Relaxed structures from a DFT study of these cases:
- an O vacancy with 2 N in place of 2 O beside it near the interface of amorphous SiO2 on amorphous InGaZnO4 (model 2)
- an O vacancy near the interface of amorphous SiO2 on amorphous InGaZnO4 (model 2)

They can include metastable forms and reference structures, such as a clean host or a free molecule. Learned potentials proposed many of the starting structures, and made any amorphous part.

A periodic cell (Ga20In20N2O147Si35Zn20), relaxed in r2SCAN:
244
Lattice="11 0 0 0 11 0 0 0 26.7144" pbc="T T T"
In 0.021 8.975 0.043
O 6.987 1.416 0.134
In 8.414 5.767 0.096
Zn 9.041 1.092 0.217
O 3.541 9.015 0.152
O 7.254 3.922 0.545
Zn 10.724 3.47 0.655
O 6.698 6.877 0.711
O 6.813 9.453 0.893
Zn 5.901 0.138 0.969
O 9.772 10.473 0.953
Ga 2.559 10.473 1.114
Zn 2.704 7.514 1.254
O 9.761 7.717 1.261
Zn 2.377 2.497 1.739
O 3.983 6.17 1.685
O 4.247 0.003 1.808
O 9.533 2.32 1.77
O 1.461 9.127 1.829
O 1.022 3.999 2.073
O 9.091 5.258 2.083
O 1.639 0.796 2.172
In 8.523 9.153 2.219
Zn 10.751 6.461 2.323
Zn 10.576 0.673 2.448
In 7.92 3.374 2.573
In 5.756 6.569 2.573
O 1.528 6.766 2.928
O 3.581 3.261 2.964
In 2.88 5.177 3.202
O 6.635 1.946 3.399
O 7.505 7.561 3.407
Ga 4.59 10.211 3.477
O 8.976 10.763 3.466
Ga 1.659 8.518 3.643
O 6.792 4.995 3.661
O 3.564 8.702 3.704
O 6.395 10.128 3.743
Ga 8.528 5.918 3.816
In 0.143 3.509 3.897
Zn 4.838 2.324 4.044
Zn 1.935 0.736 4.261
O 0.173 1.521 4.293
Ga 7.434 0.572 4.36
O 9.178 3.955 4.378
O 4.491 6.199 4.401
O 10.137 6.6 4.388
O 3.878 0.556 4.519
O 0.922 9.925 4.652
O 1.656 4.562 5.106
Zn 6.918 8.596 5.063
Zn 10.073 10.862 5.175
Ga 5.763 5.096 5.347
Ga 3.78 7.663 5.446
O 1.854 7.7 5.515
O 4.623 3.578 5.629
O 8.635 1.151 5.669
O 8.564 9.288 5.821
O 5.107 8.944 5.943
In 0.349 6.249 6.071
O 6.731 6.637 6.134
Ga 2.841 3.537 6.224
In 9.052 3.11 6.331
O 6.173 0.876 6.363
O 2.464 1.707 6.354
O 7.067 4.15 6.449
Ga 1.129 9.376 6.487
In 4.286 0.028 6.574
O 4.07 6.589 6.994
O 0.047 10.871 7.022
O 0.002 2.994 7.096
O 9.65 5.24 7.083
Zn 6.134 2.618 7.288
Ga 7.848 5.655 7.292
O 2.758 9.69 7.261
Zn 7.871 0.371 7.368
Ga 0.923 1.44 7.391
O 10.906 8.184 7.423
Ga 9.056 8.643 7.41
Zn 5.633 7.696 7.487
O 2.938 4.033 7.999
O 8.123 2.255 8.079
O 1.214 6.01 8.096
O 8.154 7.269 8.314
Ga 3.168 5.874 8.406
Zn 0.085 4.414 8.485
O 8.439 9.954 8.57
O 4.238 0.566 8.653
O 5.484 8.769 9.008
Zn 3.282 2.439 9.087
O 5.51 2.95 9.079
O 1.467 1.619 9.155
O 7.682 4.858 9.23
Ga 0.817 7.631 9.179
In 3.517 9.542 9.213
Zn 10.153 10.273 9.503
O 2.716 7.471 9.605
Ga 8.692 2.824 9.718
O 4.616 5.818 9.689
Ga 8.816 6.268 9.772
Ga 5.905 4.526 9.917
O 0.884 9.463 9.852
O 9.7 1.092 10.007
N 10.33 3.798 10.206
O 10.431 6.973 10.195
In 7.049 8.896 10.344
In 5.332 1.122 10.41
Ga 0.261 2.093 10.48
O 3.806 2.392 11.01
O 3.659 10.427 11.105
O 6.632 10.77 11.123
O 7.62 2.366 11.169
Ga 3.876 6.918 11.187
O 7.903 7.005 11.183
O 9.049 9.508 11.206
In 1.609 10.498 11.613
In 8.545 0.494 11.745
O 5.916 4.556 11.796
Zn 10.494 4.669 11.92
O 5.436 7.898 11.878
N 0.547 1.22 12.07
O 3.434 5.419 12.21
Ga 4.184 3.576 12.306
In 9.663 7.876 12.296
O 2.841 8.067 12.347
Zn 7.173 3.275 12.797
O 10.834 6.264 12.842
In 6.678 6.354 12.811
In 4.279 9.51 12.947
Zn 1.384 7.239 13.193
O 0.295 9.005 13.275
O 5.53 2.499 13.478
O 8.167 4.83 13.475
O 2.862 3.408 13.62
O 8.626 0.729 13.744
O 10.413 3.603 13.655
O 2.344 10.522 13.703
In 1.056 2.208 13.781
O 8.148 7.562 13.846
O 5.412 10.837 13.942
In 3.27 5.291 14.317
O 5.235 6.295 14.428
Si 1.016 9.941 14.413
Si 5.339 1.293 14.601
Si 9.248 4.245 14.585
O 10.99 0.133 14.832
Si 9.351 0.058 14.992
O 2.013 6.684 15.148
O 3.919 1.55 15.345
Si 8.106 8.172 15.347
O 8.944 9.526 15.262
O 8.312 3.182 15.37
O 3.963 8.356 15.517
O 1.458 2.649 15.707
Si 5.239 7.344 15.685
O 6.522 8.293 15.726
O 6.446 1.455 15.795
O 9.851 5.187 15.772
O 1.395 9.133 15.765
Si 2.988 2.591 16.127
Si 2.455 7.965 16.065
O 3.747 4.15 16.183
O 8.989 0.846 16.347
Si 7.856 1.987 16.354
O 8.717 7.319 16.564
O 4.985 6.387 16.966
Si 9.346 5.945 17.118
Si 4.559 4.889 17.429
O 2.554 7.722 17.64
O 3.011 2.164 17.677
O 5.855 4.056 17.804
O 7.829 2.481 17.895
O 8.235 5.104 17.935
O 10.509 6.3 18.186
O 0.657 0.922 18.445
Si 7.32 3.891 18.475
O 3.591 4.958 18.696
Si 1.922 1.919 18.817
Si 2.562 8.047 19.229
O 1.298 3.319 19.321
O 9.834 9.882 19.285
O 2.964 9.582 19.505
Si 10.798 0.171 19.606
Si 10.828 6.657 19.743
O 1.113 7.631 19.784
O 2.834 1.218 19.967
O 3.631 7.158 20.04
O 7.255 3.873 20.085
Si 3.762 5.562 20.197
O 9.85 1.228 20.413
O 9.662 7.531 20.462
Si 2.522 10.746 20.55
O 0.08 5.274 20.564
Si 9.259 9.088 20.624
Si 1.206 4.111 20.724
O 0.924 10.643 20.663
O 5.213 5.315 20.798
O 7.668 9.14 20.976
O 2.607 4.859 21.076
Si 6.443 4.451 21.367
O 0.953 2.966 21.843
Si 9.355 0.661 21.86
O 9.796 10.053 21.868
O 7.736 0.598 21.996
O 3.182 10.627 21.991
O 5.816 3.241 22.238
O 7.368 5.407 22.251
O 5.623 9.902 22.348
Si 7.213 10.056 22.267
O 10.031 1.57 23.004
Si 4.377 10.641 23.051
Si 0.468 2.3 23.227
O 8.789 7.38 23.349
O 9.642 4.969 23.439
O 4.891 1.105 23.482
Si 8.267 5.844 23.523
Si 5.308 2.647 23.634
O 7.835 9.716 23.733
O 1.395 1.221 24.034
O 3.952 3.38 24.2
O 0.509 3.483 24.31
O 0.947 6.008 24.304
Si 8.87 8.634 24.375
O 3.836 9.888 24.364
Si 10.792 4.892 24.547
O 6.477 2.854 24.749
O 3.242 7.315 24.811
O 10.321 9.115 24.818
O 7.565 5.61 24.929
Si 2.076 6.355 25.408
O 5.593 8.339 25.426
Si 4.003 8.643 25.369
Si 1.227 1.242 25.666
Si 3.47 3.508 25.737
O 8.169 8.152 25.787
O 2.754 4.939 25.946
O 10.254 4.899 26.097
O 10.807 1.797 26.211
O 2.401 2.335 26.273
O 1.563 10.779 26.264
Si 6.383 2.89 26.373
Si 6.74 8.23 26.53
O 1.332 7.135 26.612
O 4.776 3.154 26.675

A periodic cell (Ga20In20N2O147Si35Zn20), relaxed in r2SCAN:
244
Lattice="11 0 0 0 11 0 0 0 26.7144" pbc="T T T"
In 0.071 8.976 0.028
O 6.997 1.395 0.106
In 8.431 5.745 0.055
O 3.583 9.048 0.134
Zn 9.047 1.071 0.185
O 7.264 3.914 0.523
Zn 10.717 3.455 0.693
O 6.747 6.88 0.717
O 6.866 9.449 0.895
O 9.805 10.466 0.934
Zn 5.92 0.119 0.957
Ga 2.594 10.505 1.102
Zn 2.762 7.558 1.256
O 9.837 7.7 1.252
O 9.504 2.287 1.739
O 4.044 6.216 1.702
O 4.277 0.011 1.823
Zn 2.318 2.566 1.767
O 1.501 9.16 1.814
O 9.085 5.272 2.057
O 1.658 0.826 2.152
O 0.956 4.044 2.155
In 8.597 9.118 2.19
Zn 10.827 6.385 2.263
Zn 10.599 0.701 2.426
In 7.949 3.412 2.549
In 5.816 6.613 2.593
O 1.577 6.806 2.912
O 3.565 3.301 2.972
In 2.925 5.236 3.213
O 6.644 1.966 3.321
O 7.562 7.592 3.448
O 9.029 10.734 3.45
Ga 4.609 10.241 3.506
Ga 1.665 8.549 3.627
O 6.825 5.036 3.699
O 3.577 8.734 3.7
Ga 8.586 5.93 3.814
O 6.415 10.155 3.769
Zn 4.862 2.357 3.983
In 0.186 3.562 4.078
Ga 7.503 0.596 4.218
Zn 1.94 0.743 4.209
O 0.182 1.541 4.271
O 10.218 6.582 4.35
O 9.168 3.991 4.362
O 4.541 6.247 4.424
O 3.889 0.613 4.516
O 0.937 9.961 4.621
O 1.761 4.665 5.096
Zn 6.962 8.647 5.117
Zn 10.035 10.895 5.188
Ga 5.823 5.171 5.381
Ga 3.789 7.717 5.429
O 1.863 7.769 5.532
O 8.553 1.213 5.608
O 4.696 3.592 5.618
O 5.095 9.021 5.933
O 8.577 9.338 5.93
In 0.337 6.346 6.1
Ga 2.893 3.59 6.173
O 6.72 6.72 6.238
In 8.929 3.186 6.319
O 2.45 1.782 6.36
O 6.123 0.985 6.543
Ga 1.145 9.47 6.47
In 4.26 0.14 6.587
O 7.048 4.218 6.562
O 0.007 3.206 6.762
O 0.037 10.965 6.937
O 4.041 6.656 6.991
O 9.569 5.402 7.077
Ga 0.785 1.599 7.226
Zn 5.895 2.762 7.25
O 2.755 9.835 7.27
Zn 7.854 0.485 7.389
O 10.956 8.269 7.446
Ga 7.781 5.799 7.485
Zn 5.555 7.801 7.499
Ga 9.094 8.741 7.543
O 3.128 4.04 7.936
O 1.191 5.992 8.125
O 8.575 2.183 8.168
Ga 3.102 5.894 8.343
Zn 10.862 4.447 8.374
O 8.199 7.421 8.532
O 4.188 0.788 8.729
O 8.536 10.142 8.652
O 1.129 1.923 9.027
Zn 3.029 2.376 9.008
O 5.465 8.892 9.009
O 6.074 2.902 9.197
O 7.472 5.034 9.239
Ga 0.811 7.722 9.175
In 3.53 9.753 9.215
O 2.709 7.678 9.531
Ga 8.103 3.165 9.641
O 4.398 5.822 9.721
O 0.879 9.596 9.832
Zn 10.107 10.414 9.768
Ga 9.009 5.984 9.976
N 9.853 4.087 10.1
Ga 5.475 4.409 10.129
O 10.491 7.094 10.242
In 7.175 8.751 10.204
Ga 0.039 2.465 10.447
O 3.995 3.081 10.633
In 5.324 1.329 10.656
O 10.245 0.901 11.028
Ga 3.801 7.082 11.076
O 3.594 10.768 11.116
O 7.554 2.236 11.224
O 6.399 10.591 11.232
O 8.055 6.878 11.301
O 8.92 9.473 11.258
N 1.132 3.245 11.736
O 5.48 7.788 11.701
In 1.631 10.145 11.682
Ga 2.862 3.909 11.819
O 5.917 4.68 11.884
In 8.328 0.409 11.951
Zn 10.724 4.635 12.063
O 2.989 5.791 12.174
O 2.873 8.447 12.259
In 9.673 7.868 12.361
In 4.812 9.626 12.489
Zn 6.817 3.221 12.847
In 6.771 6.282 12.865
O 10.909 6.322 12.9
O 5.571 1.793 13.077
Zn 1.558 7.21 13.086
O 0.273 9.182 13.191
O 1.584 0.334 13.445
O 10.133 3.372 13.626
O 3.121 3.553 13.597
In 1.083 2.455 13.713
O 7.81 4.526 13.916
O 8.288 10.959 13.918
O 8.193 7.401 13.97
O 5.163 10.48 14.24
In 3.515 5.362 14.329
O 5.26 6.521 14.414
Si 0.772 10.238 14.366
Si 5.217 1.061 14.5
Si 9.1 3.923 14.742
O 2.195 6.862 14.993
O 10.639 0.107 15.099
O 3.791 1.527 15.136
Si 9.086 10.623 15.253
O 1.637 9.428 15.449
Si 8.152 7.842 15.535
O 1.501 2.839 15.646
O 9.21 9.044 15.618
O 6.24 1.521 15.688
O 8.551 2.708 15.651
O 4.063 8.526 15.739
O 9.883 4.902 15.801
Si 5.259 7.46 15.773
Si 2.503 8.163 15.944
O 6.624 8.272 15.888
Si 3.023 2.599 16.043
O 3.897 4.085 16.161
Si 7.63 1.679 16.474
O 8.416 0.279 16.557
O 8.453 6.772 16.698
O 4.866 6.399 16.943
Si 9.441 5.596 17.198
Si 4.742 4.845 17.368
O 6.221 4.284 17.509
O 2.256 7.887 17.506
O 3.025 2.062 17.558
O 7.494 2.162 18.018
O 10.586 6.257 18.141
O 8.695 4.55 18.176
O 0.683 0.881 18.397
Si 7.371 3.696 18.493
Si 1.971 1.865 18.74
O 3.948 4.654 18.741
Si 2.516 8.024 19.097
O 1.372 3.275 19.258
O 9.887 9.837 19.262
O 2.994 9.514 19.49
Si 10.839 0.136 19.572
Si 10.859 6.602 19.714
O 3.659 7.046 19.663
O 1.15 7.565 19.812
O 2.895 1.161 19.878
O 7.032 3.808 20.056
Si 3.846 5.518 20.115
O 9.889 1.195 20.373
O 9.687 7.484 20.422
O 0.092 5.203 20.522
Si 2.571 10.708 20.501
Si 9.304 9.047 20.599
O 0.972 10.633 20.632
Si 1.255 4.075 20.659
O 2.634 4.879 20.962
O 5.207 5.47 20.95
O 7.714 9.116 20.964
Si 6.393 4.472 21.386
Si 9.416 0.632 21.829
O 1.045 2.944 21.806
O 9.849 10.021 21.84
O 3.233 10.622 21.945
O 7.798 0.579 21.983
O 7.456 5.333 22.211
O 5.745 3.275 22.256
O 5.673 9.905 22.334
Si 7.266 10.041 22.251
O 10.106 1.552 22.957
Si 4.412 10.63 23.022
Si 0.537 2.29 23.192
O 8.816 7.358 23.326
O 9.7 4.961 23.44
O 4.898 1.095 23.478
Si 8.313 5.815 23.494
Si 5.282 2.643 23.644
O 7.882 9.698 23.72
O 1.444 1.217 24.033
O 3.926 3.356 24.228
O 0.564 3.473 24.278
O 0.995 5.996 24.329
O 3.863 9.857 24.321
Si 8.911 8.608 24.357
Si 10.844 4.873 24.55
O 6.466 2.855 24.743
O 3.293 7.297 24.834
O 10.363 9.081 24.803
O 7.589 5.587 24.892
Si 2.12 6.348 25.434
O 5.636 8.35 25.428
Si 4.043 8.643 25.357
Si 1.238 1.25 25.661
Si 3.478 3.497 25.77
O 8.209 8.129 25.775
O 2.787 4.938 25.997
O 10.291 4.872 26.097
O 10.813 1.799 26.196
O 2.39 2.346 26.305
O 1.585 10.788 26.257
Si 6.391 2.872 26.366
Si 6.785 8.229 26.526
O 1.381 7.139 26.631
O 4.787 3.128 26.694

A periodic cell (Ga20In20N2O147Si35Zn20, charge +1, net moment 1 μB), relaxed in r2SCAN:
244
Lattice="11 0 0 0 11 0 0 0 26.7144" pbc="T T T"
O 4.767 3.168 0
O 7.001 1.469 0.143
In 8.447 5.828 0.067
O 3.539 9.096 0.053
Zn 9.034 1.131 0.182
Zn 10.725 3.498 0.648
O 7.248 3.99 0.56
O 6.718 6.939 0.704
Zn 5.901 0.167 0.911
O 6.838 9.498 0.877
O 9.789 10.511 0.921
Ga 2.583 10.52 1.06
Zn 2.755 7.588 1.209
O 9.807 7.743 1.2
Zn 2.344 2.585 1.721
O 4.04 6.273 1.711
O 4.264 0.034 1.789
O 9.533 2.344 1.755
O 1.511 9.172 1.8
O 1.656 0.848 2.115
O 1.001 4.076 2.073
O 9.114 5.334 2.062
Zn 10.825 6.488 2.247
In 8.578 9.172 2.162
Zn 10.609 0.722 2.384
In 7.967 3.471 2.554
In 5.818 6.677 2.59
O 1.573 6.827 2.925
O 3.543 3.32 2.982
In 2.94 5.269 3.207
O 6.661 2.03 3.337
O 7.559 7.664 3.451
Ga 4.615 10.282 3.47
O 9.051 10.752 3.466
Ga 1.701 8.578 3.613
O 6.851 5.1 3.688
O 3.607 8.766 3.708
Ga 8.604 6.001 3.808
O 6.418 10.211 3.761
In 0.198 3.598 3.944
Zn 4.87 2.397 3.956
Zn 1.964 0.753 4.143
Ga 7.518 0.643 4.213
O 0.236 1.595 4.253
O 10.197 6.732 4.341
O 9.223 4.061 4.36
O 4.56 6.281 4.446
O 3.89 0.651 4.495
O 0.973 9.992 4.61
Zn 10.121 0.05 5.143
O 1.741 4.667 5.083
Zn 6.971 8.718 5.112
Ga 5.872 5.22 5.374
Ga 3.813 7.74 5.458
O 1.896 7.8 5.534
O 8.596 1.291 5.567
O 4.684 3.652 5.609
In 0.369 6.386 6.045
O 5.109 9.039 5.956
O 8.421 9.527 6.107
Ga 2.861 3.592 6.179
O 6.793 6.739 6.248
In 9.034 3.213 6.32
O 6.147 0.978 6.494
O 2.519 1.773 6.483
O 7.129 4.245 6.51
Ga 1.159 9.502 6.46
In 4.276 0.133 6.555
O 0.082 3.175 6.889
O 0.05 10.993 6.912
Zn 5.881 2.792 7.043
O 9.697 5.393 7.004
O 4.08 6.697 7.055
Zn 7.906 0.406 7.299
Ga 0.836 1.569 7.342
O 2.763 9.852 7.289
Ga 7.925 5.8 7.441
O 10.957 8.323 7.441
Zn 5.653 7.807 7.491
Ga 9.124 8.805 7.607
O 3.023 4.055 7.951
O 8.595 2.153 8.141
O 1.214 6.113 8.12
Ga 3.079 5.908 8.346
Zn 0.004 4.507 8.361
O 8.298 7.386 8.532
O 4.238 0.745 8.723
O 8.548 10.147 8.778
Zn 3.059 2.359 8.975
O 5.881 3.133 8.961
O 5.563 8.882 9.009
O 1.179 1.822 9.168
O 7.909 4.905 9.165
Ga 0.801 7.818 9.187
In 3.616 9.675 9.193
Ga 7.731 3.045 9.443
O 2.683 7.763 9.631
O 4.176 5.736 9.855
O 0.771 9.671 9.878
Ga 9.113 6.064 10.017
Zn 10.013 10.531 10.02
N 10.263 4.244 10.196
Ga 5.222 4.306 10.222
In 7.253 8.806 10.227
O 10.549 7.185 10.34
In 5.319 1.148 10.514
Ga 0.11 2.46 10.556
O 3.963 2.915 10.729
O 7.271 2.01 10.901
O 3.616 10.659 11.109
Ga 3.65 7.007 11.201
O 10.133 1.058 11.257
O 8.061 6.955 11.285
O 6.326 10.466 11.341
O 8.875 9.595 11.434
O 6.247 4.657 11.662
O 5.369 7.656 11.741
In 1.671 10.044 11.675
N 1.167 3.169 11.984
Ga 2.938 3.733 12.091
In 8.078 0.525 12.168
Zn 10.861 4.639 12.303
O 2.796 5.701 12.312
In 9.641 7.935 12.427
O 2.822 8.377 12.385
In 4.785 9.504 12.547
In 6.764 6.309 12.85
O 10.801 6.337 13.037
Zn 6.194 3.403 13.15
Zn 1.476 7.178 13.255
O 0.309 9.124 13.271
O 6.167 1.542 13.403
O 4.222 3.753 13.409
O 1.684 0.252 13.452
O 9.881 3.299 13.669
In 0.615 2.122 13.768
O 8.175 7.478 13.988
O 7.596 4.599 14.054
O 8.384 10.928 14.069
O 5.12 10.328 14.316
In 3.562 5.406 14.385
O 5.285 6.647 14.448
Si 0.885 10.165 14.395
Si 5.43 0.85 14.696
Si 8.862 3.895 14.807
O 1.922 3.275 14.88
O 10.784 0.17 15.068
O 4.02 1.592 15.08
O 2.232 6.848 15.106
Si 9.232 10.623 15.36
O 1.701 9.405 15.532
Si 8.208 7.88 15.564
O 8.264 2.677 15.678
O 9.341 9.036 15.68
Si 3.123 2.702 15.785
O 9.789 4.764 15.856
Si 5.35 7.489 15.862
O 6.7 8.339 15.974
O 4.106 8.496 15.969
O 6.276 1.026 16.082
Si 2.544 8.134 16.077
O 3.992 4.111 16.16
O 8.737 0.327 16.708
Si 7.681 1.545 16.666
O 8.502 6.762 16.679
O 5.077 6.352 17.001
O 2.527 2.112 17.143
Si 9.428 5.564 17.23
Si 4.826 4.814 17.406
O 6.222 4.089 17.591
O 2.199 7.857 17.611
O 7.632 2.088 18.188
O 8.667 4.572 18.247
O 10.596 6.219 18.151
O 0.496 0.87 18.295
Si 1.796 1.854 18.534
Si 7.413 3.631 18.595
O 3.932 4.634 18.716
O 1.283 3.241 19.186
Si 2.482 7.987 19.201
O 9.867 9.791 19.268
Si 10.76 0.134 19.544
O 2.878 1.118 19.497
O 2.984 9.464 19.595
Si 10.826 6.561 19.74
O 3.63 6.994 19.719
O 1.113 7.524 19.903
O 7.072 3.776 20.146
Si 3.813 5.452 20.119
O 9.81 1.181 20.353
O 9.637 7.444 20.421
Si 2.568 10.803 20.399
O 0.043 5.147 20.525
Si 1.2 4.008 20.612
Si 9.273 9.014 20.605
O 0.969 10.751 20.572
O 2.588 4.788 20.92
O 5.163 5.384 20.962
O 7.681 9.1 20.954
Si 6.37 4.438 21.439
O 1.01 2.861 21.746
Si 9.372 0.615 21.817
O 9.831 10.008 21.826
O 3.267 10.952 21.831
O 7.755 0.571 21.957
Si 7.204 10.042 22.215
O 5.744 3.215 22.286
O 7.375 5.356 22.271
O 5.607 9.938 22.256
O 10.066 1.533 22.945
Si 4.373 10.691 22.966
Si 0.499 2.269 23.157
O 8.79 7.383 23.321
O 9.659 4.985 23.422
Si 8.28 5.845 23.513
O 4.939 1.061 23.611
Si 5.29 2.629 23.693
O 7.809 9.706 23.689
O 1.413 1.22 24.018
O 3.922 3.353 24.234
O 0.531 3.483 24.212
O 3.75 9.804 24.161
O 0.977 6.003 24.304
Si 8.865 8.648 24.331
Si 10.819 4.884 24.512
O 6.467 2.914 24.782
O 3.289 7.28 24.82
O 10.314 9.143 24.771
O 7.584 5.635 24.928
Si 4.001 8.669 25.278
Si 2.096 6.354 25.413
O 5.604 8.433 25.391
Si 1.21 1.269 25.64
Si 3.463 3.512 25.767
O 8.175 8.184 25.759
O 2.753 4.944 25.992
O 10.277 4.894 26.065
O 10.793 1.836 26.178
O 1.533 10.803 26.241
O 2.381 2.347 26.288
Si 6.383 2.943 26.401
Si 6.745 8.281 26.499
O 1.36 7.165 26.605
In 0.05 9.02 26.694

A periodic cell (Ga20In20N2O147Si35Zn20, charge +1, net moment 1 μB), relaxed in r2SCAN:
244
Lattice="11 0 0 0 11 0 0 0 26.7144" pbc="T T T"
In 8.444 5.74 0.043
In 0.082 8.977 0.012
O 7.016 1.403 0.121
O 3.606 9.039 0.139
Zn 9.064 1.084 0.187
O 7.282 3.915 0.53
Zn 10.751 3.457 0.661
O 6.764 6.872 0.718
Zn 5.924 0.106 0.919
O 6.872 9.441 0.89
O 9.817 10.471 0.928
Ga 2.612 10.492 1.088
Zn 2.777 7.543 1.242
O 9.85 7.712 1.248
Zn 2.377 2.547 1.737
O 4.057 6.202 1.7
O 4.29 0.021 1.811
O 9.552 2.303 1.758
O 1.522 9.15 1.81
O 1.676 0.819 2.147
O 1.012 4.038 2.108
O 9.11 5.278 2.062
In 8.607 9.126 2.177
Zn 10.84 6.414 2.258
Zn 10.633 0.688 2.404
In 7.976 3.419 2.55
In 5.829 6.603 2.587
O 1.591 6.795 2.925
O 3.563 3.272 3.016
In 2.94 5.219 3.201
O 6.674 1.986 3.345
O 7.567 7.601 3.441
O 9.058 10.742 3.444
Ga 4.629 10.25 3.487
Ga 1.698 8.544 3.615
O 6.853 5.036 3.708
O 3.61 8.733 3.705
Ga 8.603 5.946 3.806
O 6.432 10.171 3.773
Zn 4.892 2.356 4.01
In 0.2 3.543 3.981
Ga 7.538 0.602 4.205
Zn 1.974 0.728 4.182
O 0.225 1.54 4.301
O 10.218 6.622 4.348
O 9.212 3.994 4.381
O 4.557 6.231 4.423
O 3.912 0.605 4.526
O 0.967 9.95 4.61
O 1.748 4.638 5.096
Zn 6.963 8.65 5.094
Zn 10.071 10.91 5.165
Ga 5.842 5.155 5.382
Ga 3.82 7.705 5.425
O 1.895 7.76 5.541
O 8.572 1.211 5.62
O 4.72 3.593 5.65
O 8.548 9.374 5.928
O 5.12 9.01 5.951
In 0.377 6.312 6.058
Ga 2.904 3.585 6.172
O 6.746 6.692 6.236
In 9.005 3.16 6.335
O 2.513 1.772 6.419
Ga 1.161 9.443 6.451
In 4.293 0.114 6.591
O 6.132 0.999 6.599
O 7.096 4.186 6.576
O 0.052 3.159 6.88
O 0.038 10.928 6.922
O 4.08 6.646 6.994
O 9.649 5.388 7.078
Ga 0.83 1.536 7.233
Zn 5.942 2.765 7.314
O 2.755 9.85 7.276
Zn 7.868 0.474 7.378
Ga 7.853 5.756 7.419
O 10.945 8.247 7.423
Zn 5.587 7.798 7.511
Ga 9.101 8.762 7.511
O 3.134 4.043 7.946
O 1.221 5.998 8.116
O 8.588 2.171 8.209
Ga 3.128 5.903 8.341
Zn 10.919 4.463 8.418
O 8.163 7.436 8.479
O 8.528 10.134 8.658
O 4.235 0.773 8.769
Zn 3.056 2.345 8.926
O 5.415 8.891 9.027
O 1.23 1.685 9.053
Ga 0.819 7.697 9.136
O 7.755 4.984 9.218
In 3.463 9.765 9.236
O 6.114 2.933 9.309
O 2.715 7.663 9.518
Ga 8.134 3.136 9.691
O 4.406 5.826 9.747
Zn 10.104 10.326 9.744
O 0.885 9.544 9.791
Ga 8.906 6.28 9.877
N 10.065 3.899 10.127
Ga 5.337 4.346 10.218
O 10.497 7.068 10.225
In 7.073 8.841 10.259
Ga 0.121 2.267 10.406
O 3.902 3.083 10.641
In 5.216 1.293 10.718
O 10.468 0.69 11.136
Ga 3.752 7.117 11.078
O 3.506 10.798 11.144
O 8.895 9.461 11.246
O 7.75 2.254 11.312
O 7.968 6.965 11.305
O 6.365 10.625 11.293
N 1.07 3.234 11.708
In 1.477 10.252 11.66
Ga 2.779 3.976 11.791
O 5.403 7.821 11.751
O 5.922 4.666 11.904
In 8.368 0.382 11.967
Zn 10.645 4.636 11.994
O 2.944 5.819 12.172
O 2.771 8.491 12.235
In 9.604 7.888 12.436
In 4.673 9.631 12.549
Zn 6.86 3.213 12.846
In 6.712 6.294 12.883
O 10.859 6.316 12.856
O 5.502 1.85 13
Zn 1.49 7.254 13.08
O 0.205 9.213 13.212
O 1.517 0.379 13.483
O 10.131 3.429 13.623
O 2.977 3.572 13.561
In 1.02 2.48 13.774
O 7.798 4.54 13.925
O 8.263 10.911 13.914
O 8.149 7.393 13.994
O 5.14 10.55 14.236
In 3.422 5.361 14.361
O 5.203 6.479 14.421
Si 0.714 10.264 14.393
Si 5.179 1.134 14.451
Si 9.094 3.958 14.753
O 2.112 6.876 14.987
O 10.578 0.116 15.143
O 3.762 1.598 15.104
Si 9.028 10.614 15.278
O 1.59 9.446 15.455
O 6.237 1.65 15.578
O 8.595 2.71 15.647
Si 8.099 7.837 15.566
O 4.01 8.527 15.65
O 1.477 2.877 15.696
O 9.158 9.039 15.651
O 9.87 4.949 15.799
Si 5.199 7.457 15.758
Si 2.455 8.176 15.936
O 6.564 8.267 15.875
Si 2.999 2.615 16.079
O 3.866 4.106 16.168
Si 7.596 1.725 16.44
O 8.307 0.287 16.541
O 8.394 6.767 16.724
O 4.778 6.433 16.944
Si 9.42 5.614 17.212
Si 4.717 4.876 17.377
O 6.218 4.369 17.484
O 2.26 7.911 17.502
O 3.034 2.041 17.571
O 7.418 2.201 17.976
O 10.564 6.285 18.14
O 8.695 4.54 18.169
O 0.689 0.879 18.41
Si 7.34 3.731 18.478
Si 1.975 1.859 18.761
O 3.952 4.649 18.757
Si 2.515 8.032 19.099
O 1.383 3.278 19.256
O 9.889 9.839 19.268
O 2.993 9.518 19.498
Si 10.841 0.135 19.587
Si 10.852 6.61 19.718
O 3.654 7.045 19.654
O 1.147 7.568 19.804
O 2.899 1.161 19.899
O 6.998 3.833 20.036
Si 3.838 5.523 20.13
O 9.889 1.197 20.381
O 9.685 7.488 20.433
O 0.082 5.203 20.507
Si 2.572 10.706 20.519
Si 9.301 9.052 20.606
O 0.973 10.633 20.647
Si 1.247 4.078 20.657
O 2.62 4.89 20.969
O 5.191 5.479 20.976
O 7.712 9.121 20.966
Si 6.388 4.484 21.388
Si 9.413 0.634 21.838
O 1.035 2.946 21.802
O 9.846 10.023 21.847
O 7.796 0.582 21.993
O 3.23 10.615 21.962
O 7.465 5.341 22.198
O 5.765 3.275 22.258
O 5.673 9.903 22.337
Si 7.264 10.042 22.255
O 10.108 1.552 22.967
Si 4.418 10.632 23.03
Si 0.539 2.29 23.19
O 8.827 7.358 23.324
O 9.707 4.96 23.429
O 4.908 1.097 23.481
Si 8.321 5.816 23.484
Si 5.3 2.643 23.644
O 7.88 9.694 23.725
O 1.453 1.218 24.027
O 3.945 3.362 24.227
O 0.572 3.472 24.279
O 1.003 5.998 24.32
O 3.878 9.866 24.338
Si 8.917 8.609 24.352
Si 10.852 4.875 24.537
O 6.479 2.85 24.75
O 3.299 7.298 24.832
O 10.368 9.089 24.796
O 7.597 5.582 24.884
Si 2.127 6.346 25.426
O 5.648 8.334 25.425
Si 4.058 8.638 25.355
Si 1.255 1.246 25.653
Si 3.493 3.501 25.765
O 8.225 8.121 25.775
O 2.792 4.937 25.994
O 10.301 4.877 26.088
O 10.832 1.795 26.198
O 2.412 2.339 26.302
O 1.597 10.782 26.252
Si 6.404 2.876 26.371
Si 6.798 8.217 26.521
O 1.388 7.136 26.628
O 4.799 3.136 26.7
